Relaxed structures from a DFT study of W on C's site in SiC (P63mc)

They can include metastable forms and reference structures, such as a clean host or a free molecule. Learned potentials proposed many of the starting structures, and made any amorphous part.

A periodic cell (C47Si48W, charge -2, atomic moments summing to 0.8 μB), relaxed in r2SCAN:
96
Lattice="0 0 10.0772 9.2335 5.3309 0 0 10.6619 0" pbc="T T T"
Si 1.52 2.663 0.008
Si 4.624 2.67 0.02
Si 0.003 5.334 0.012
Si 3.084 5.342 0.029
Si 6.157 5.329 0.011
Si 9.229 5.35 0.005
Si 1.54 7.989 0.02
Si 7.691 13.319 0.027
C 7.504 8.106 1.751
C 1.571 2.724 1.895
C 4.615 2.67 1.899
C 0 5.335 1.899
C 6.154 5.327 1.9
C 3.08 5.355 1.91
C 1.536 7.991 1.9
C 4.596 8 1.88
C 3.102 10.646 1.864
C 6.143 10.677 1.88
C 7.675 13.313 1.909
C 9.206 15.928 1.89
Si 9.049 7.208 1.953
Si 4.605 4.446 2.534
Si 3.074 7.125 2.531
Si 6.127 7.112 2.514
Si 1.546 9.782 2.508
Si 4.621 9.769 2.512
Si 7.675 9.793 2.514
Si 3.069 12.424 2.509
Si 6.136 12.431 2.531
Si 9.222 12.443 2.531
Si 1.548 4.463 2.559
Si 7.68 15.083 2.558
W 0.746 1.351 3.91
C 4.605 4.441 4.426
C 6.192 7.094 4.395
C 3.103 7.154 4.424
C 7.727 9.749 4.396
C 1.55 9.778 4.412
C 4.631 9.764 4.408
C 3.076 12.423 4.413
C 6.126 12.393 4.423
C 9.225 12.447 4.423
C 1.598 4.577 4.453
C 7.608 14.985 4.452
Si 7.937 7.848 4.899
Si 4.594 2.663 5.049
Si 0 5.345 5.04
Si 6.147 5.325 5.038
Si 4.66 8 5.025
Si 6.176 10.622 5.026
Si 3.115 5.399 5.065
Si 1.533 8.012 5.051
Si 3.096 10.65 5.059
Si 7.656 13.256 5.062
Si 1.645 2.901 5.248
Si 9.084 15.794 5.239
C 0.001 5.333 6.929
C 6.152 5.325 6.928
C 1.536 7.988 6.94
C 4.625 7.993 6.91
C 7.74 7.969 6.88
C 3.073 10.662 6.93
C 6.157 10.651 6.911
C 4.621 13.328 6.94
C 3.096 5.348 6.952
C 7.686 13.296 6.95
C 1.589 2.724 7.07
C 9.207 15.917 7.063
Si 6.181 8.871 7.5
Si 1.532 0.892 7.553
Si 3.124 3.587 7.629
Si 1.546 6.215 7.566
Si 4.633 6.229 7.568
Si 7.687 6.217 7.566
Si 3.081 8.88 7.55
Si 9.23 8.893 7.569
Si 4.623 11.548 7.551
Si 7.693 11.529 7.567
Si 6.163 14.212 7.568
Si 9.228 14.161 7.624
C 7.671 6.221 9.445
C 3.073 8.881 9.445
C 6.126 8.905 9.382
C 9.221 8.91 9.449
C 4.621 11.561 9.445
C 3.102 3.573 9.499
C 1.546 6.217 9.463
C 4.624 6.226 9.464
C 1.555 11.544 9.453
C 7.695 11.546 9.463
C 6.164 14.216 9.463
C 9.232 14.19 9.495
Si 7.65 8.022 9.998
Si 4.615 8.005 10.067
Si 3.087 10.658 10.066
Si 6.149 10.662 10.067

A periodic cell (C47Si48W, charge -1, atomic moments summing to 0.4 μB), relaxed in r2SCAN:
96
Lattice="0 0 10.0772 9.2335 5.3309 0 0 10.6619 0" pbc="T T T"
Si 0.007 0.025 0.012
Si 0 5.335 0.011
Si 1.547 7.989 0.028
Si 4.611 8.001 0.02
Si 7.719 7.99 0.012
Si 3.081 10.66 0.011
Si 6.153 10.673 0.028
Si 7.696 13.32 0.019
C 1.726 2.773 1.758
Si 0.177 1.879 1.933
C 3.09 5.348 1.878
C 6.126 5.313 1.858
C 1.559 7.981 1.908
C 4.613 8.004 1.898
C 7.659 8.054 1.906
C 0.032 10.602 1.906
C 3.081 10.658 1.898
C 6.153 10.687 1.908
C 9.232 10.666 1.899
C 4.638 13.329 1.879
C 7.7 13.32 1.898
Si 4.606 4.436 2.507
Si 7.678 4.446 2.501
Si 1.556 4.464 2.509
Si 0.01 7.113 2.53
Si 3.093 7.103 2.528
Si 6.15 7.092 2.5
Si 4.626 9.78 2.53
Si 3.105 12.443 2.509
Si 6.159 12.454 2.528
Si 1.557 9.748 2.556
Si 7.681 9.802 2.557
W 8.42 6.64 3.875
C 3.031 1.761 4.393
C 1.502 4.411 4.394
C 4.603 4.434 4.404
C 7.686 4.452 4.414
C 0.013 7.118 4.424
C 3.111 7.07 4.423
C 6.159 7.095 4.414
C 4.632 9.781 4.425
C 6.138 12.486 4.423
C 1.623 9.665 4.451
C 7.643 9.902 4.451
Si 1.302 2.529 4.899
Si 4.57 2.667 5.024
Si 0.002 5.346 5.04
Si 3.057 5.29 5.024
Si 4.639 7.998 5.049
Si 3.093 10.656 5.039
Si 7.707 13.344 5.049
Si 6.135 5.319 5.063
Si 1.581 7.935 5.063
Si 6.123 10.73 5.063
Si 7.584 8.224 5.244
Si 0.141 10.453 5.243
C 1.486 2.635 6.879
C 4.605 2.662 6.908
C 3.069 5.323 6.908
C 6.155 5.33 6.932
C 4.612 7.998 6.94
C 3.08 10.658 6.929
C 9.231 10.665 6.93
C 7.694 13.322 6.94
C 1.543 7.971 6.951
C 6.136 10.678 6.951
C 7.644 8.052 7.065
C 0.023 10.591 7.064
Si 3.056 3.541 7.499
Si 0.001 3.563 7.574
Si 1.541 6.203 7.57
Si 4.608 6.218 7.556
Si 7.701 6.223 7.558
Si 0.008 8.833 7.631
Si 3.072 8.882 7.57
Si 6.114 8.917 7.631
Si 1.548 11.546 7.574
Si 7.689 11.546 7.57
Si 4.603 11.559 7.57
Si 6.15 14.208 7.556
C 3.113 3.574 9.381
C 4.617 6.231 9.446
C 6.165 14.21 9.446
C 0.018 3.578 9.451
C 1.544 6.217 9.463
C 7.682 6.212 9.455
C 0.007 8.864 9.502
C 3.076 8.886 9.464
C 6.141 8.901 9.503
C 7.694 11.548 9.464
C 1.569 11.554 9.451
C 4.617 11.556 9.463
Si 1.587 2.693 10
Si 4.62 2.672 10.066
Si 3.085 5.331 10.065
Si 6.146 5.325 10.062

A periodic cell (C47Si48W, charge +1, atomic moments summing to 0.8 μB), relaxed in r2SCAN:
96
Lattice="0 0 10.0772 9.2335 5.3309 0 0 10.6619 0" pbc="T T T"
Si 0.003 5.337 0.007
Si 1.551 7.986 0.023
Si 4.604 8.004 0.01
Si 3.084 10.661 0.006
Si 6.152 10.677 0.023
Si 7.695 13.313 0.01
C 1.714 2.767 1.74
C 0.005 5.338 1.893
C 6.141 5.322 1.874
C 3.097 5.35 1.877
C 1.555 7.994 1.907
C 4.615 8.013 1.891
C 7.708 8.024 1.888
C 0.031 10.66 1.889
C 3.086 10.663 1.892
C 6.161 10.677 1.907
C 4.643 13.334 1.877
C 7.708 13.318 1.891
Si 0.213 1.901 2.053
Si 4.611 4.439 2.514
Si 1.56 4.481 2.501
Si 0.015 7.11 2.53
Si 3.09 7.109 2.529
Si 6.121 7.104 2.491
Si 1.567 9.761 2.548
Si 4.626 9.786 2.53
Si 7.698 9.804 2.548
Si 3.122 12.438 2.5
Si 6.162 12.449 2.529
Si 7.674 15.077 2.491
W 8.37 6.612 3.906
C 3.032 1.761 4.385
C 1.502 4.411 4.385
C 4.6 4.433 4.407
C 7.684 4.445 4.409
C 0.009 7.114 4.422
C 3.103 7.075 4.42
C 6.152 7.097 4.409
C 1.606 9.684 4.447
C 4.627 9.779 4.422
C 7.651 9.877 4.447
C 6.139 12.476 4.42
Si 1.358 2.562 4.92
Si 4.576 2.665 5.028
Si 0.002 5.344 5.045
Si 3.058 5.297 5.028
Si 3.091 10.657 5.045
Si 6.117 5.308 5.075
Si 1.573 7.938 5.062
Si 4.62 8.005 5.055
Si 6.123 10.721 5.062
Si 7.704 13.325 5.055
Si 7.557 8.226 5.276
Si 0.13 10.429 5.275
C 1.484 2.634 6.878
C 4.606 2.661 6.907
C 3.069 5.324 6.907
C 6.155 5.33 6.938
C 1.541 7.973 6.947
C 4.608 7.998 6.94
C 3.077 10.659 6.932
C 6.136 10.675 6.947
C 9.231 10.662 6.933
C 7.692 13.319 6.94
C 7.642 8.041 7.076
C 0.012 10.595 7.075
Si 3.064 3.545 7.494
Si 0.001 3.564 7.574
Si 1.541 6.204 7.568
Si 4.605 6.218 7.558
Si 7.691 6.217 7.574
Si 0.005 8.823 7.624
Si 3.068 8.882 7.569
Si 6.104 8.919 7.625
Si 1.549 11.545 7.573
Si 7.687 11.542 7.569
Si 4.604 11.559 7.568
Si 6.149 14.205 7.558
C 3.12 3.578 9.379
C 4.622 6.232 9.449
C 6.169 14.214 9.449
C 1.555 0.898 9.457
C 0.016 3.563 9.457
C 1.545 6.216 9.461
C 7.694 6.219 9.471
C 0.007 8.854 9.496
C 3.073 8.888 9.461
C 6.133 8.906 9.496
C 7.695 11.545 9.461
C 4.617 11.557 9.461
Si 1.611 2.707 9.97
Si 4.628 2.672 10.062
Si 3.089 5.337 10.062
Si 6.149 5.327 10.067
Si 7.686 8.01 10.052
Si 0.007 10.648 10.052

A periodic cell (C47Si48W, charge +3, atomic moments summing to 0.8 μB), relaxed in r2SCAN:
96
Lattice="0 0 10.0772 9.2335 5.3309 0 0 10.6619 0" pbc="T T T"
Si 6.155 5.31 0.004
Si 4.612 7.979 0.014
Si 3.081 10.641 0.003
Si 4.625 13.31 0.014
C 0.001 10.459 1.782
C 1.548 2.639 1.917
C 0.001 5.286 1.924
C 3.142 5.343 1.869
C 6.165 5.308 1.895
C 1.546 7.947 1.888
C 4.623 7.981 1.901
C 7.688 7.97 1.917
C 3.072 10.638 1.893
C 6.094 10.674 1.869
C 4.615 13.312 1.902
C 7.691 13.278 1.888
Si 0.001 1.498 2.17
Si 1.654 4.505 2.442
Si 7.579 9.835 2.441
Si 4.639 4.417 2.53
Si 0.001 7.099 2.541
Si 3.091 7.103 2.528
Si 6.129 7.068 2.547
Si 1.565 9.71 2.502
Si 4.594 9.748 2.53
Si 3.106 12.399 2.548
Si 6.144 12.434 2.529
Si 7.669 15.041 2.504
W 9.232 8.497 3.678
C 4.619 4.427 4.421
C 1.559 4.477 4.423
C 7.694 4.462 4.396
C 0 7.135 4.424
C 3.058 7.101 4.417
C 6.085 7.083 4.437
C 1.544 9.796 4.395
C 4.614 9.757 4.423
C 7.675 9.809 4.422
C 3.15 12.414 4.436
C 6.179 12.43 4.421
Si 0.001 10.616 5.032
Si 3.114 5.335 5.072
Si 6.142 5.316 5.06
Si 0.002 5.422 5.114
Si 1.54 8.002 5.051
Si 4.575 7.991 5.066
Si 3.095 10.647 5.059
Si 6.121 10.667 5.072
Si 4.661 13.323 5.067
Si 7.695 13.33 5.052
Si 1.742 2.66 5.187
Si 7.49 7.992 5.191
C 0.001 0.028 6.904
C 3.084 5.324 6.946
C 6.156 5.318 6.936
C 1.544 7.99 6.924
C 4.609 7.991 6.944
C 3.08 10.65 6.936
C 6.152 10.655 6.947
C 4.628 13.322 6.944
C 7.692 13.321 6.925
C 1.568 2.662 7
C 0.001 5.326 6.956
C 7.668 7.993 7.003
Si 0.002 8.861 7.53
Si 0.002 3.548 7.568
Si 3.115 3.558 7.6
Si 1.55 6.217 7.574
Si 4.626 6.217 7.572
Si 7.68 6.202 7.574
Si 3.076 8.877 7.575
Si 6.123 8.889 7.601
Si 1.557 11.533 7.573
Si 4.612 11.548 7.571
Si 7.687 11.548 7.574
Si 6.162 14.207 7.576
C 0.003 8.833 9.408
C 0.003 3.536 9.462
C 3.09 3.543 9.484
C 1.546 6.196 9.467
C 4.632 6.211 9.457
C 7.7 6.196 9.461
C 3.078 8.868 9.465
C 6.148 8.875 9.484
C 1.538 11.527 9.46
C 4.607 11.542 9.457
C 7.693 11.526 9.467
C 6.161 14.198 9.466
Si 0.002 10.583 9.986
Si 1.544 2.652 10.052
Si 0.002 5.308 10.062
Si 3.102 5.327 10.06
Si 1.544 7.971 10.07
Si 7.693 7.983 10.052
Si 6.134 10.658 10.061
Si 7.693 13.302 10.071

A periodic cell (C47Si48W, charge +4), relaxed in r2SCAN:
96
Lattice="0 0 10.0772 9.2335 5.3309 0 0 10.6619 0" pbc="T T T"
Si 6.157 5.31 0.003
Si 4.614 7.98 0.011
Si 3.08 10.641 0.003
Si 4.624 13.311 0.011
C 0.001 10.471 1.802
C 1.527 2.653 1.912
C 0.001 5.305 1.917
C 3.149 5.349 1.87
C 6.169 5.313 1.896
C 1.549 7.952 1.889
C 4.631 7.983 1.9
C 7.711 7.985 1.914
C 3.068 10.642 1.895
C 6.087 10.68 1.869
C 4.609 13.317 1.9
C 7.687 13.283 1.889
Si 0.001 1.501 2.223
Si 1.651 4.515 2.379
Si 7.581 9.846 2.382
Si 4.644 4.418 2.529
Si 0.001 7.112 2.535
Si 3.095 7.109 2.528
Si 6.135 7.07 2.547
Si 1.567 9.711 2.504
Si 4.59 9.749 2.529
Si 3.101 12.402 2.547
Si 6.139 12.441 2.529
Si 7.668 15.042 2.506
W 9.232 8.604 3.66
C 4.62 4.423 4.418
C 1.562 4.451 4.438
C 7.69 4.451 4.4
C 0 7.136 4.419
C 3.066 7.096 4.417
C 6.098 7.077 4.433
C 1.547 9.786 4.398
C 4.613 9.754 4.42
C 7.67 9.784 4.433
C 3.137 12.408 4.432
C 6.171 12.426 4.42
Si 3.128 5.338 5.072
Si 6.142 5.312 5.065
Si 0.002 5.448 5.129
Si 1.551 7.99 5.058
Si 4.583 7.989 5.067
Si 0.001 10.515 5.079
Si 3.095 10.643 5.064
Si 6.106 10.669 5.072
Si 4.653 13.32 5.067
Si 7.684 13.319 5.059
Si 1.739 2.652 5.185
Si 7.492 7.987 5.191
C 0.001 0.016 6.919
C 3.08 5.32 6.943
C 6.155 5.315 6.938
C 1.545 7.987 6.928
C 4.612 7.988 6.942
C 3.081 10.646 6.937
C 6.155 10.649 6.944
C 4.624 13.319 6.943
C 7.691 13.317 6.928
C 1.559 2.654 6.994
C 0.001 5.328 6.96
C 7.676 7.986 6.998
Si 0.002 8.847 7.546
Si 0.002 3.545 7.568
Si 3.111 3.553 7.596
Si 1.556 6.219 7.576
Si 4.627 6.215 7.571
Si 7.678 6.196 7.578
Si 3.08 8.874 7.577
Si 6.126 8.884 7.599
Si 1.56 11.527 7.577
Si 4.611 11.546 7.571
Si 7.682 11.549 7.576
Si 6.158 14.204 7.578
C 0.003 8.837 9.421
C 0.003 3.542 9.456
C 3.087 3.543 9.481
C 1.548 6.199 9.466
C 4.633 6.211 9.456
C 7.702 6.199 9.464
C 3.08 8.869 9.466
C 6.152 8.875 9.482
C 1.537 11.53 9.463
C 4.606 11.543 9.456
C 7.69 11.529 9.466
C 6.159 14.2 9.466
Si 1.538 2.654 10.04
Si 0.002 5.316 10.043
Si 7.699 7.985 10.041
Si 0.002 10.592 9.996
Si 3.105 5.328 10.051
Si 1.547 7.975 10.072
Si 6.132 10.659 10.052
Si 7.69 13.306 10.072

A periodic cell (C47Si48W, charge -1, atomic moments summing to 0.7 μB), relaxed in r2SCAN:
96
Lattice="0 0 10.0772 9.2335 5.3309 0 0 10.6619 0" pbc="T T T"
Si 1.536 2.664 0.039
Si 9.232 5.342 0.04
Si 7.705 7.99 0.039
Si 3.076 10.664 -0.001
C 1.534 2.663 1.94
C 3.092 5.341 1.868
C 6.156 5.331 1.878
C 9.231 5.34 1.944
C 1.536 7.984 1.87
C 4.601 8.006 1.864
C 7.702 7.99 1.944
C 3.074 10.663 1.883
C 6.143 10.665 1.87
C 9.232 10.658 1.883
C 4.632 13.334 1.869
C 7.694 13.309 1.864
Si 4.621 4.445 2.513
Si 1.557 4.458 2.501
Si 3.075 7.111 2.509
Si 6.129 7.115 2.5
Si 1.535 9.754 2.508
Si 4.607 9.776 2.513
Si 7.676 9.78 2.508
Si 3.099 12.448 2.502
Si 6.156 12.434 2.509
Si 9.231 12.43 2.513
Si 7.686 15.078 2.499
Si 0.001 1.778 2.835
C 4.639 4.456 4.409
C 1.621 4.584 4.372
C 3.067 7.12 4.401
C 5.984 7.113 4.366
C 1.579 9.665 4.385
C 4.584 9.787 4.409
C 7.62 9.864 4.384
C 3.236 12.442 4.374
C 6.157 12.422 4.401
C 9.228 12.405 4.408
C 7.609 14.95 4.365
Si 1.899 2.879 4.977
Si 3.137 5.39 5.032
Si 6.199 5.356 5.025
Si 1.538 7.934 5.035
Si 4.539 8.028 5.031
Si 7.381 8.119 4.967
Si 9.232 10.615 5.029
Si 3.037 10.683 5.029
Si 6.101 10.692 5.035
Si 7.68 13.242 5.031
Si 4.694 13.35 5.033
Si 9.178 15.653 4.968
W 0.051 1.799 5.529
C 0.001 5.338 6.915
C 3.092 5.346 6.923
C 6.15 5.327 6.913
C 1.536 7.984 6.924
C 4.603 8.004 6.923
C 3.084 10.659 6.914
C 6.144 10.664 6.924
C 4.636 13.332 6.923
C 7.694 13.31 6.923
C 1.593 2.697 6.957
C 7.657 8.011 6.962
C 9.227 15.949 6.962
Si 1.546 6.216 7.548
Si 4.624 6.23 7.55
Si 3.068 8.884 7.549
Si 7.689 11.541 7.549
Si 4.618 11.557 7.548
Si 6.168 14.215 7.55
Si 3.103 3.568 7.559
Si 7.664 6.201 7.555
Si 6.151 8.886 7.557
Si 9.232 8.925 7.568
Si 1.575 11.527 7.571
Si 9.232 14.207 7.558
C 1.542 6.213 9.443
C 4.626 6.227 9.441
C 3.071 8.89 9.442
C 7.696 11.541 9.441
C 4.612 11.555 9.443
C 6.167 14.219 9.441
C 1.537 0.894 9.469
C 0.005 3.549 9.468
C 3.087 3.559 9.462
C 7.702 6.223 9.464
C 0.002 8.885 9.461
C 6.158 8.886 9.46
Si 4.626 2.673 10.067
Si 0.001 5.327 10.076
Si 3.089 5.335 10.067
Si 6.162 5.334 10.072
Si 1.536 7.99 10.068
Si 4.612 8.005 10.065
Si 6.149 10.662 10.067
Si 7.7 13.318 10.065

A periodic cell (C47Si48W, charge -2), relaxed in r2SCAN:
96
Lattice="0 0 10.0772 9.2335 5.3309 0 0 10.6619 0" pbc="T T T"
Si 1.53 7.982 0.035
Si 4.603 7.984 0.026
Si 3.069 10.642 0.019
Si 6.146 10.647 0.034
Si 9.221 10.65 0.018
Si 7.686 13.308 0.025
Si 9.224 5.4 0.059
Si 7.759 7.94 0.057
Si 0.145 1.851 1.846
C 1.722 2.76 1.787
C 6.099 5.289 1.85
C 3.072 5.332 1.884
C 1.544 7.963 1.916
C 4.588 7.981 1.903
C 3.066 10.637 1.909
C 9.215 10.648 1.908
C 6.137 10.669 1.914
C 4.624 13.306 1.884
C 7.677 13.297 1.903
C 7.613 8.047 1.952
C 0.011 10.553 1.954
Si 1.541 4.443 2.519
Si 4.585 4.414 2.505
Si 7.656 4.429 2.506
Si 3.075 7.085 2.53
Si 6.132 7.067 2.506
Si 4.614 9.757 2.535
Si 3.088 12.426 2.52
Si 6.144 12.433 2.531
Si 9.226 12.43 2.534
Si 1.538 9.725 2.569
Si 7.66 9.783 2.568
W 8.389 6.617 3.855
C 3.023 1.745 4.405
C 1.493 4.394 4.404
C 4.591 4.417 4.405
C 7.678 4.445 4.418
C 0.003 7.107 4.43
C 3.103 7.055 4.431
C 6.154 7.077 4.417
C 4.625 9.764 4.431
C 6.132 12.471 4.432
C 1.617 9.651 4.464
C 7.637 9.89 4.463
Si 1.284 2.508 4.893
Si 4.56 2.65 5.029
Si 3.045 5.274 5.029
Si 3.087 10.64 5.047
Si 9.229 10.666 5.045
Si 6.125 5.303 5.063
Si 1.573 7.923 5.072
Si 4.637 7.981 5.053
Si 6.116 10.713 5.072
Si 7.701 13.339 5.051
Si 7.588 8.199 5.24
Si 0.13 10.459 5.241
C 1.472 2.618 6.876
C 3.055 5.306 6.914
C 6.139 5.311 6.93
C 4.603 7.982 6.944
C 3.07 10.643 6.934
C 9.221 10.651 6.933
C 4.592 13.305 6.914
C 7.685 13.309 6.943
C 1.531 7.958 6.96
C 6.127 10.66 6.96
C 7.639 8.032 7.064
C 0.012 10.584 7.065
Si 3.038 3.521 7.507
Si 1.528 6.19 7.579
Si 4.595 6.2 7.559
Si 7.683 6.203 7.568
Si 3.063 8.866 7.577
Si 6.111 8.895 7.646
Si 9.225 8.88 7.584
Si 1.54 11.533 7.585
Si 4.594 11.541 7.581
Si 7.679 11.533 7.577
Si 6.137 14.191 7.56
Si 9.228 14.158 7.646
C 3.098 3.556 9.387
C 4.598 6.214 9.447
C 7.65 6.183 9.447
C 6.15 14.188 9.448
C 0.01 3.576 9.45
C 1.529 6.206 9.47
C 3.065 8.87 9.469
C 6.142 8.875 9.515
C 1.57 11.535 9.453
C 4.607 11.534 9.472
C 7.684 11.532 9.469
C 9.227 14.195 9.516
Si 1.556 2.667 10.024
Si 3.068 5.313 10.071
Si 6.125 5.303 10.058
Si 4.604 13.314 10.071

A periodic cell (C91Si92W, charge +2), relaxed in r2SCAN:
184
Lattice="1.5389 7.9964 10.0772 10.7724 7.9964 0 -9.2335 10.6619 0" pbc="T T T"
Si 6.153 5.339 0.006
Si -1.546 7.987 0.011
Si 1.541 7.989 0.009
Si 4.617 8.001 0
Si -3.08 10.655 0.002
Si -0.005 10.653 0.005
Si -1.54 13.319 0
Si 1.537 13.318 0.001
C 1.694 2.756 1.76
C 6.096 10.698 1.846
C 0.001 15.921 1.849
C -0.001 5.338 1.885
C 3.096 5.351 1.88
C -4.625 7.995 1.884
C -1.544 7.992 1.895
C 1.544 7.996 1.893
C 4.63 8.005 1.891
C 7.726 8.014 1.916
C -6.152 10.658 1.88
C -3.079 10.655 1.888
C -0.005 10.656 1.89
C 3.066 10.659 1.886
C 9.227 10.695 1.901
C -4.593 13.331 1.883
C -1.537 13.313 1.887
C 1.54 13.312 1.887
C 4.603 13.33 1.877
C 7.686 13.336 1.89
C -3.066 16.001 1.894
C 3.077 15.982 1.883
C 1.563 18.638 1.9
Si 0.204 1.897 2.107
Si -1.544 4.484 2.538
Si 1.556 4.489 2.492
Si -3.087 7.117 2.522
Si 0.001 7.117 2.52
Si 3.085 7.117 2.519
Si 6.151 7.106 2.541
Si -4.612 9.767 2.516
Si -1.541 9.769 2.521
Si 1.531 9.771 2.52
Si 4.59 9.776 2.519
Si 7.571 9.84 2.458
Si -6.109 12.43 2.492
Si -3.07 12.428 2.517
Si 0 12.428 2.522
Si 3.075 12.431 2.519
Si 6.138 12.466 2.515
Si -4.611 15.108 2.515
Si -1.55 15.075 2.52
Si 1.554 15.074 2.519
Si 4.615 15.098 2.515
Si -0.004 17.628 2.461
Si 3.108 17.746 2.534
W 0.384 19.766 3.666
C 1.499 4.418 4.384
C -0.005 7.114 4.413
C 3.061 7.095 4.411
C -4.618 9.774 4.41
C -1.543 9.774 4.414
C 1.535 9.772 4.414
C 4.613 9.767 4.412
C 7.629 9.76 4.391
C -6.2 12.417 4.383
C -3.097 12.434 4.41
C -0.01 12.433 4.415
C 3.072 12.434 4.413
C 6.149 12.44 4.41
C 9.198 12.499 4.434
C -4.634 15.091 4.406
C -1.545 15.098 4.413
C 1.538 15.09 4.413
C 4.623 15.087 4.409
C 7.68 15.123 4.416
C -0.042 17.714 4.396
C 3.11 17.708 4.43
C -3.104 17.751 4.424
Si -0.014 5.351 5.042
Si -1.547 8.001 5.038
Si 1.531 7.999 5.035
Si 4.596 7.988 5.041
Si -3.081 10.658 5.037
Si -0.006 10.658 5.036
Si 3.07 10.661 5.036
Si 6.131 10.677 5.047
Si -4.64 13.32 5.029
Si -1.551 13.317 5.039
Si 1.531 13.313 5.039
Si 4.609 13.323 5.034
Si -6.171 15.976 5.03
Si -3.093 15.972 5.042
Si 6.146 15.999 5.04
Si 4.622 18.639 5.04
Si 3.03 21.296 4.979
Si 7.661 13.365 5.052
Si 3.092 15.945 5.052
Si 0.002 15.954 5.055
Si -1.598 18.62 5.093
Si 9.146 10.798 5.179
Si 1.614 18.512 5.183
C 1.534 7.995 6.924
C -3.084 10.659 6.926
C -0.005 10.66 6.925
C 3.078 10.662 6.924
C 6.156 10.659 6.924
C -4.638 13.319 6.912
C -1.551 13.321 6.925
C 1.533 13.324 6.926
C 4.615 13.332 6.917
C 7.681 13.336 6.937
C 10.765 13.326 6.929
C -6.174 15.981 6.914
C -3.086 15.984 6.925
C -0.004 15.979 6.936
C 3.075 15.976 6.937
C 6.15 15.998 6.928
C 9.229 15.993 6.928
C -4.621 18.65 6.924
C -1.541 18.652 6.944
C 4.608 18.653 6.923
C 3.024 21.291 6.879
C 1.544 18.615 7.004
C -0.031 21.346 6.999
Si -0.005 8.885 7.546
Si 3.076 8.881 7.542
Si 1.533 11.551 7.542
Si 4.624 11.561 7.531
Si -7.701 16.882 7.549
Si 6.146 19.542 7.548
Si 4.593 22.199 7.529
Si -1.546 11.548 7.55
Si 7.664 11.573 7.594
Si -3.093 14.207 7.553
Si -0.011 14.202 7.562
Si 3.075 14.204 7.561
Si 6.147 14.226 7.561
Si 9.225 14.222 7.56
Si 1.539 16.837 7.6
Si -4.627 16.869 7.551
Si -1.546 16.863 7.569
Si 4.612 16.876 7.562
Si 7.69 16.88 7.556
Si -3.089 19.546 7.564
Si -0.006 19.54 7.568
Si 3.08 19.531 7.575
Si 1.53 22.216 7.567
C 3.084 8.889 9.439
C 1.544 11.554 9.441
C 4.657 11.575 9.406
C -3.089 14.21 9.447
C -4.624 16.875 9.445
C 6.14 19.549 9.435
C 1.542 22.198 9.446
C 4.6 22.204 9.43
C 3.076 24.875 9.448
C -1.543 11.553 9.451
C -0.006 14.21 9.454
C 3.079 14.211 9.454
C 6.16 14.227 9.454
C 9.236 14.219 9.46
C -1.543 16.874 9.457
C 1.535 16.863 9.478
C 4.614 16.88 9.455
C 7.698 16.884 9.458
C 10.776 16.885 9.451
C -3.079 19.547 9.454
C -0.004 19.54 9.456
C 3.074 19.543 9.457
C -1.539 22.221 9.473
Si 1.542 7.993 10.043
Si -0.003 10.668 10.043
Si 3.134 10.696 9.966
Si 7.674 18.671 10.042
Si 1.539 23.968 10.047
Si -1.547 13.332 10.076
Si 1.536 13.333 10.071
Si 4.627 13.34 10.066
Si -3.085 15.987 10.073
Si 9.242 16 10.066
Si -4.615 18.65 10.067
Si 4.611 18.655 10.076
Si -3.069 21.326 10.073
Si 6.143 21.322 10.064
Si 4.614 23.979 10.067
